Relaxed structures from a DFT study of these cases:
- pseudomorphic Re on Ir(110)
- Re (P63/mmc)

They can include metastable forms and reference structures, such as a clean host or a free molecule. Learned potentials proposed many of the starting structures, and made any amorphous part.

Whole layers (Ir11Re), relaxed in r2SCAN+rVV10 with the first 3 atoms held:
12
Lattice="2.7111 0 0 0 3.834 0 0 0 35.6" pbc="T T F"
Ir 0 0 2
Ir 1.355 1.917 3.355
Ir 0 0 4.711
Ir 1.355 1.917 6.071
Ir 0 0 7.404
Ir 1.355 1.917 8.748
Ir 0 0 10.122
Ir 1.355 1.917 11.486
Ir 0 0 12.829
Ir 1.355 1.917 14.186
Ir 0 0 15.692
Re 1.355 1.917 16.758

Whole layers (Ir11Re), relaxed in PBEsol with the first 3 atoms held:
12
Lattice="2.7085 0 0 0 3.8304 0 0 0 35.5665" pbc="T T F"
Ir 0 0 1.998
Ir 1.354 1.915 3.352
Ir 0 0 4.707
Ir 1.354 1.915 6.062
Ir 0 0 7.394
Ir 1.354 1.915 8.74
Ir 0 0 10.109
Ir 1.354 1.915 11.47
Ir 0 0 12.814
Ir 1.354 1.915 14.167
Ir 0 0 15.668
Re 1.354 1.915 16.738

Whole layers (Ir11Re), relaxed in rev-vdW-DF2 with the first 3 atoms held:
12
Lattice="2.7288 0 0 0 3.8591 0 0 0 35.8332" pbc="T T F"
Ir 0 0 2.013
Ir 1.364 1.93 3.377
Ir 0 0 4.742
Ir 1.364 1.93 6.109
Ir 0 0 7.451
Ir 1.364 1.93 8.806
Ir 0 0 10.186
Ir 1.364 1.93 11.559
Ir 0 0 12.912
Ir 1.364 1.93 14.277
Ir 0 0 15.795
Re 1.364 1.93 16.864

Whole layers (Ir11Re), relaxed in RPBE with the first 3 atoms held:
12
Lattice="2.7481 0 0 0 3.8864 0 0 0 36.0866" pbc="T T F"
Ir 0 0 2.027
Ir 1.374 1.943 3.401
Ir 0 0 4.775
Ir 1.374 1.943 6.153
Ir 0 0 7.503
Ir 1.374 1.943 8.866
Ir 0 0 10.258
Ir 1.374 1.943 11.642
Ir 0 0 13
Ir 1.374 1.943 14.379
Ir 0 0 15.915
Re 1.374 1.943 16.977

Whole layers (Ir11Re2), relaxed in PBEsol with the first 3 atoms held:
13
Lattice="2.7085 0 0 0 3.8304 0 0 0 35.5665" pbc="T T F"
Ir 0 0 1.998
Ir 1.354 1.915 3.352
Ir 0 0 4.707
Ir 1.355 1.915 6.061
Ir 0.001 0 7.385
Ir 1.354 1.915 8.75
Ir 0.001 0 10.099
Ir 1.357 1.915 11.452
Ir 2.707 0 12.83
Ir 1.353 1.915 14.179
Ir 0.019 0 15.558
Re 1.301 1.915 16.941
Re 0.119 0 18.154

Whole layers (Ir11Re2), relaxed in rev-vdW-DF2 with the first 3 atoms held:
13
Lattice="2.7288 0 0 0 3.8591 0 0 0 35.8332" pbc="T T F"
Ir 0 0 2.013
Ir 1.364 1.93 3.377
Ir 0 0 4.742
Ir 1.365 1.93 6.109
Ir 0.001 0 7.44
Ir 1.363 1.93 8.817
Ir 0 0 10.176
Ir 1.367 1.93 11.538
Ir 2.726 0 12.928
Ir 1.361 1.93 14.286
Ir 0.022 0 15.677
Re 1.298 1.93 17.069
Re 0.146 0 18.29

Whole layers (Ir11Re2), relaxed in RPBE with the first 3 atoms held:
13
Lattice="2.7481 0 0 0 3.8864 0 0 0 36.0866" pbc="T T F"
Ir 0 0 2.027
Ir 1.374 1.943 3.401
Ir 0 0 4.775
Ir 1.375 1.943 6.154
Ir 2.748 0 7.491
Ir 1.371 1.943 8.879
Ir 2.745 0 10.247
Ir 1.373 1.943 11.618
Ir 2.74 0 13.019
Ir 1.365 1.943 14.385
Ir 0.019 0 15.787
Re 1.298 1.943 17.194
Re 0.154 0 18.412

Whole layers (Ir11Re2), relaxed in r2SCAN+rVV10 with the first 3 atoms held:
13
Lattice="2.7111 0 0 0 3.834 0 0 0 35.6" pbc="T T F"
Ir 0 0 2
Ir 1.355 1.917 3.355
Ir 0 0 4.711
Ir 1.356 1.917 6.071
Ir 0 0 7.393
Ir 1.356 1.917 8.76
Ir 0 0 10.11
Ir 1.355 1.917 11.464
Ir 0 0 12.845
Ir 1.356 1.917 14.199
Ir 0.001 0 15.578
Re 1.357 1.917 16.967
Re 0.001 0 18.166

Whole layers (Ir11Re2), relaxed in r2SCAN+rVV10 with the first 3 atoms held:
13
Lattice="2.7111 0 0 0 3.834 0 0 0 35.6" pbc="T T F"
Ir 0 0 2
Ir 1.355 1.917 3.355
Ir 0 0 4.711
Ir 1.355 1.917 6.075
Ir 0 0 7.394
Ir 1.355 1.917 8.762
Ir 0 0 10.123
Ir 1.355 1.917 11.461
Ir 0 0 12.846
Ir 1.355 1.917 14.175
Ir 0 0 15.58
Re 1.355 1.917 16.883
Re 1.355 0 18.36

Whole layers (Ir11Re2), relaxed in r2SCAN+rVV10 with the first 3 atoms held:
13
Lattice="2.7111 0 0 0 3.834 0 0 0 35.6" pbc="T T F"
Ir 0 0 2
Ir 1.355 1.917 3.355
Ir 0 0 4.711
Ir 1.355 1.917 6.077
Ir 0 0 7.39
Ir 1.355 1.917 8.771
Ir 0 0 10.116
Ir 1.355 1.917 11.471
Ir 0 0 12.827
Ir 1.355 1.917 14.238
Ir 0 0 15.456
Re 0 1.917 17.095
Re 1.355 0 18.067

Whole layers (Ir11Re2), relaxed in r2SCAN+rVV10 with the first 3 atoms held:
13
Lattice="2.7111 0 0 0 3.834 0 0 0 35.6" pbc="T T F"
Ir 0 0 2
Ir 1.355 1.917 3.355
Ir 0 0 4.711
Ir 1.355 1.917 6.075
Ir 0 0 7.388
Ir 1.355 1.917 8.776
Ir 0 0 10.114
Ir 1.355 1.917 11.47
Ir 0 0 12.838
Ir 1.355 1.917 14.198
Ir 0 0 15.462
Re 0 1.917 17.157
Re 0 0 18.549

Whole layers (Ir11Re2), relaxed in r2SCAN+rVV10 with the first 3 atoms held:
13
Lattice="2.7111 0 0 0 3.834 0 0 0 35.6" pbc="T T F"
Ir 0 0 2
Ir 1.355 1.917 3.355
Ir 0 0 4.711
Ir 1.357 1.916 6.072
Ir 0 3.833 7.393
Ir 1.353 1.915 8.761
Ir 2.71 3.832 10.112
Ir 1.357 1.915 11.464
Ir 2.705 3.832 12.846
Ir 1.35 1.914 14.196
Ir 0.021 3.831 15.577
Re 1.283 1.914 16.963
Re 0.159 3.831 18.182

Whole layers (Ir11Re3), relaxed in PBEsol with the first 3 atoms held:
14
Lattice="2.7085 0 0 0 3.8304 0 0 0 35.5665" pbc="T T F"
Ir 0 0 1.998
Ir 1.354 1.915 3.352
Ir 0 0 4.707
Ir 1.354 1.915 6.064
Ir 0 0 7.386
Ir 1.354 1.915 8.756
Ir 0 0 10.103
Ir 1.354 1.915 11.452
Ir 0 0 12.83
Ir 1.355 1.915 14.169
Ir 0.001 0 15.563
Re 1.355 1.915 16.927
Re 0.001 0 18.332
Re 1.355 1.915 19.476

Whole layers (Ir11Re3), relaxed in rev-vdW-DF2 with the first 3 atoms held:
14
Lattice="2.7288 0 0 0 3.8591 0 0 0 35.8332" pbc="T T F"
Ir 0 0 2.013
Ir 1.364 1.93 3.377
Ir 0 0 4.742
Ir 1.364 1.93 6.112
Ir 0 0 7.441
Ir 1.364 1.93 8.822
Ir 0 0 10.179
Ir 1.364 1.93 11.538
Ir 0 0 12.928
Ir 1.365 1.93 14.277
Ir 0 0 15.683
Re 1.365 1.93 17.055
Re 0 0 18.466
Re 1.365 1.93 19.614

Whole layers (Ir11Re3), relaxed in RPBE with the first 3 atoms held:
14
Lattice="2.7481 0 0 0 3.8864 0 0 0 36.0866" pbc="T T F"
Ir 0 0 2.027
Ir 1.374 1.943 3.401
Ir 0 0 4.775
Ir 1.375 1.943 6.157
Ir 0.001 0 7.493
Ir 1.375 1.943 8.885
Ir 0.002 0 10.251
Ir 1.376 1.943 11.618
Ir 0.002 0 13.02
Ir 1.376 1.943 14.377
Ir 0.002 0 15.796
Re 1.375 1.943 17.177
Re 0 0 18.598
Re 1.374 1.943 19.744

Whole layers (Ir11Re3), relaxed in r2SCAN+rVV10 with the first 3 atoms held:
14
Lattice="2.7111 0 0 0 3.834 0 0 0 35.6" pbc="T T F"
Ir 0 0 2
Ir 1.355 1.917 3.355
Ir 0 0 4.711
Ir 1.355 1.917 6.076
Ir 0 0 7.395
Ir 1.355 1.917 8.756
Ir 0 0 10.127
Ir 1.355 1.917 11.451
Ir 0 0 12.845
Ir 1.355 1.917 14.184
Ir 0 0 15.642
Re 1.355 1.917 16.82
Re 1.355 0 18.493
Re 1.355 1.917 19.861

Whole layers (Ir11Re3), relaxed in r2SCAN+rVV10 with the first 3 atoms held:
14
Lattice="2.7111 0 0 0 3.834 0 0 0 35.6" pbc="T T F"
Ir 0 0 2
Ir 1.355 1.917 3.355
Ir 0 0 4.711
Ir 1.356 1.917 6.074
Ir 0.001 0 7.393
Ir 1.357 1.917 8.766
Ir 0.002 0 10.115
Ir 1.357 1.917 11.464
Ir 0.002 0 12.846
Ir 1.358 1.917 14.185
Ir 0.003 0 15.582
Re 1.358 1.917 16.951
Re 0.003 0 18.354
Re 1.358 1.917 19.497

Whole layers (Ir11Re3), relaxed in r2SCAN+rVV10 with the first 3 atoms held:
14
Lattice="2.7111 0 0 0 3.834 0 0 0 35.6" pbc="T T F"
Ir 0 0 2
Ir 1.355 1.917 3.355
Ir 0 0 4.711
Ir 1.355 1.917 6.076
Ir 0 0 7.391
Ir 1.355 1.917 8.773
Ir 0 0 10.113
Ir 1.355 1.917 11.473
Ir 0 0 12.822
Ir 1.355 1.917 14.214
Ir 0 0 15.46
Re 0 1.917 17.103
Re 1.355 0 18.04
Re 1.355 1.917 19.56

Whole layers (Ir11Re3), relaxed in r2SCAN+rVV10 with the first 3 atoms held:
14
Lattice="2.7111 0 0 0 3.834 0 0 0 35.6" pbc="T T F"
Ir 0 0 2
Ir 1.355 1.917 3.355
Ir 0 0 4.711
Ir 1.355 1.917 6.074
Ir 0 0 7.389
Ir 1.355 1.917 8.772
Ir 0 0 10.109
Ir 1.355 1.917 11.47
Ir 0 0 12.833
Ir 1.355 1.917 14.209
Ir 0 0 15.481
Re 0 1.917 17.053
Re 0 0 18.684
Re 1.355 1.917 19.599

Whole layers (Ir11Re3), relaxed in r2SCAN+rVV10 with the first 3 atoms held:
14
Lattice="2.7111 0 0 0 3.834 0 0 0 35.6" pbc="T T F"
Ir 0 0 2
Ir 1.355 1.917 3.355
Ir 0 0 4.711
Ir 1.355 1.917 6.075
Ir 0 0 7.393
Ir 1.355 1.917 8.772
Ir 0 0 10.108
Ir 1.355 1.917 11.477
Ir 0 0 12.817
Ir 1.355 1.917 14.209
Ir 0 0 15.502
Re 0 1.917 17.043
Re 0 0 18.727
Re 0 1.917 20.082

Whole layers (Ir11Re), relaxed in r2SCAN+rVV10 with the first 3 atoms held:
12
Lattice="2.7111 0 0 0 3.834 0 0 0 35.6" pbc="T T F"
Ir 0 0 2
Ir 1.355 1.917 3.355
Ir 0 0 4.711
Ir 1.355 1.917 6.069
Ir 0 0 7.394
Ir 1.355 1.917 8.757
Ir 0 0 10.117
Ir 1.355 1.917 11.498
Ir 0 0 12.839
Ir 1.355 1.917 14.206
Re 0 0 15.555
Ir 1.355 1.917 16.793

Whole layers (Ir11Re), relaxed in PBEsol with the first 3 atoms held:
12
Lattice="2.7085 0 0 0 3.8304 0 0 0 35.5665" pbc="T T F"
Ir 0 0 1.998
Ir 1.354 1.915 3.352
Ir 0 0 4.707
Ir 1.354 1.915 6.06
Ir 0 0 7.386
Ir 1.354 1.915 8.749
Ir 0 0 10.105
Ir 1.354 1.915 11.485
Ir 0 0 12.825
Ir 1.354 1.915 14.186
Re 0 0 15.543
Ir 1.354 1.915 16.772

Whole layers (Ir11Re), relaxed in rev-vdW-DF2 with the first 3 atoms held:
12
Lattice="2.7288 0 0 0 3.8591 0 0 0 35.8332" pbc="T T F"
Ir 0 0 2.013
Ir 1.364 1.93 3.377
Ir 0 0 4.742
Ir 1.364 1.93 6.107
Ir 0 0 7.441
Ir 1.364 1.93 8.815
Ir 0 0 10.18
Ir 1.364 1.93 11.57
Ir 0 0 12.92
Ir 1.364 1.93 14.294
Re 0 0 15.652
Ir 1.364 1.93 16.898

Whole layers (Ir11Re), relaxed in RPBE with the first 3 atoms held:
12
Lattice="2.7481 0 0 0 3.8864 0 0 0 36.0866" pbc="T T F"
Ir 0 0 2.027
Ir 1.374 1.943 3.401
Ir 0 0 4.775
Ir 1.374 1.943 6.152
Ir 0 0 7.493
Ir 1.374 1.943 8.878
Ir 0 0 10.254
Ir 1.374 1.943 11.655
Ir 0 0 13.013
Ir 1.374 1.943 14.399
Re 0 0 15.762
Ir 1.375 1.943 17.016
